Relaxed surfaces of Y2GaSn (P21/m)

Miller indices refer to the conventional cell with roughly a = 6.0 Å, b = 4.2 Å, c = 8.7 Å, beta = 107.9°. A slab's termination, or an adsorbate's site, needn't be the most stable one. Unless it was free, the lattice is the bulk crystal's, which may come from another functional.

A (10-1) slab (6 Ga, 6 Sn and 12 Y atoms), relaxed in r2SCAN:
24
Lattice="4.1336 0 0 0 8.9461 0 0 0 29.5519" pbc="T T F"
Y 3.1 3.271 7.826
Y 3.1 7.904 7.834
Sn 1.033 5.592 8.156
Ga 1.033 1.115 8.276
Ga 3.1 5.587 10.085
Sn 3.1 1.11 10.166
Y 1.033 3.435 10.739
Y 1.033 7.736 10.793
Y 3.1 5.64 13.193
Y 3.1 1.044 13.279
Ga 1.033 7.807 13.823
Sn 1.033 3.358 13.868
Ga 3.1 3.329 15.729
Sn 3.1 7.779 15.684
Y 1.033 1.147 16.273
Y 1.033 5.497 16.359
Y 3.1 3.401 18.759
Y 3.1 7.702 18.813
Sn 1.033 1.081 19.386
Ga 1.033 5.55 19.467
Ga 3.1 1.076 21.276
Sn 3.1 5.545 21.395
Y 1.033 3.233 21.718
Y 1.033 7.866 21.726

A (111) slab (8 Ga, 8 Sn and 16 Y atoms), relaxed in r2SCAN:
32
Lattice="7.2829 0 0 0.1754 9.6308 0 0 0 25.0625" pbc="T T F"
Sn 5.645 9.012 7.562
Ga 2 4.177 7.762
Y 4.189 6.182 7.88
Y 0.556 1.334 7.993
Sn 6.597 4.202 8.442
Y 4.162 2.162 8.453
Y 0.678 7.033 8.542
Ga 3.048 9.014 8.529
Ga 6.814 2.367 10.612
Sn 3.245 7.155 10.637
Y 1.805 4.33 10.742
Y 5.633 9.18 10.783
Y 1.82 0.427 11.313
Y 5.636 5.267 11.41
Sn 4.21 2.464 11.545
Ga 0.6 7.327 11.536
Ga 4.513 0.573 13.526
Sn 0.902 5.436 13.518
Y 6.759 2.632 13.653
Y 3.292 7.472 13.75
Y 3.307 3.569 14.32
Y 6.938 8.35 14.279
Sn 1.868 0.744 14.425
Ga 5.581 5.532 14.45
Y 4.434 0.866 16.52
Ga 2.239 8.516 16.534
Sn 5.798 3.697 16.62
Y 0.95 5.737 16.61
Y 4.556 6.566 17.069
Y 0.923 1.718 17.182
Ga 3.112 3.722 17.3
Sn 6.925 8.519 17.501

A (012) slab (8 Ga, 8 Sn and 16 Y atoms), relaxed in r2SCAN:
32
Lattice="5.9962 0 0 -2.6365 11.7086 0 0 0 25.0866" pbc="T T F"
Sn 3.094 9.872 7.543
Ga 1.349 4.11 7.805
Y 1.597 7.044 7.916
Y -0.044 1.225 7.995
Sn 2.948 1.959 8.469
Y 4.452 4.72 8.539
Ga -1.365 7.79 8.54
Y 0.1 10.48 8.478
Ga 1.346 1.024 10.63
Sn 3.015 6.84 10.645
Y 1.542 4.022 10.79
Y 3.286 9.964 10.759
Y 0.057 7.578 11.326
Y 4.439 1.783 11.423
Ga 4.726 4.815 11.558
Sn 0.343 10.702 11.554
Sn 3.017 3.925 13.532
Ga -1.366 9.812 13.528
Y 1.558 1.136 13.664
Y 3.302 7.049 13.76
Y 0.073 4.663 14.327
Y 1.817 10.605 14.297
Sn 0.345 7.788 14.442
Ga 4.65 1.895 14.456
Ga -1.272 6.837 16.547
Y -1.092 9.907 16.548
Sn 3.048 0.96 16.618
Y 3.26 4.147 16.609
Y 0.044 1.693 17.091
Y 1.762 7.583 17.17
Ga 2.011 10.517 17.282
Sn 0.266 4.755 17.544

A (20-1) slab (8 Ga, 8 Sn and 16 Y atoms), relaxed in r2SCAN:
32
Lattice="4.1336 0 0 0 16.5983 0 0 0 27.4934" pbc="T T F"
Sn 1.033 5.918 7.637
Y 3.1 3.57 8.009
Ga 1.033 1.675 9.161
Y 1.033 8.547 9.342
Ga 3.1 6.346 9.438
Y 3.1 16.103 9.416
Sn 1.033 14.048 10.481
Y 1.033 4.63 10.771
Y 3.1 11.695 10.793
Sn 3.1 2.273 10.95
Ga 1.033 9.857 12.009
Y 3.1 7.573 12.222
Y 1.033 0.322 12.313
Ga 3.1 14.641 12.302
Y 1.033 12.789 13.575
Sn 1.033 5.672 13.697
Sn 3.1 10.404 13.796
Y 3.1 3.287 13.918
Ga 1.033 1.435 15.191
Y 3.1 15.754 15.181
Y 1.033 8.503 15.271
Ga 3.1 6.219 15.484
Sn 1.033 13.803 16.544
Y 1.033 4.38 16.7
Y 3.1 11.446 16.722
Sn 3.1 2.028 17.012
Ga 1.033 9.73 18.055
Y 1.033 16.571 18.078
Y 3.1 7.529 18.152
Ga 3.1 14.401 18.333
Y 1.033 12.506 19.485
Sn 3.1 10.158 19.856
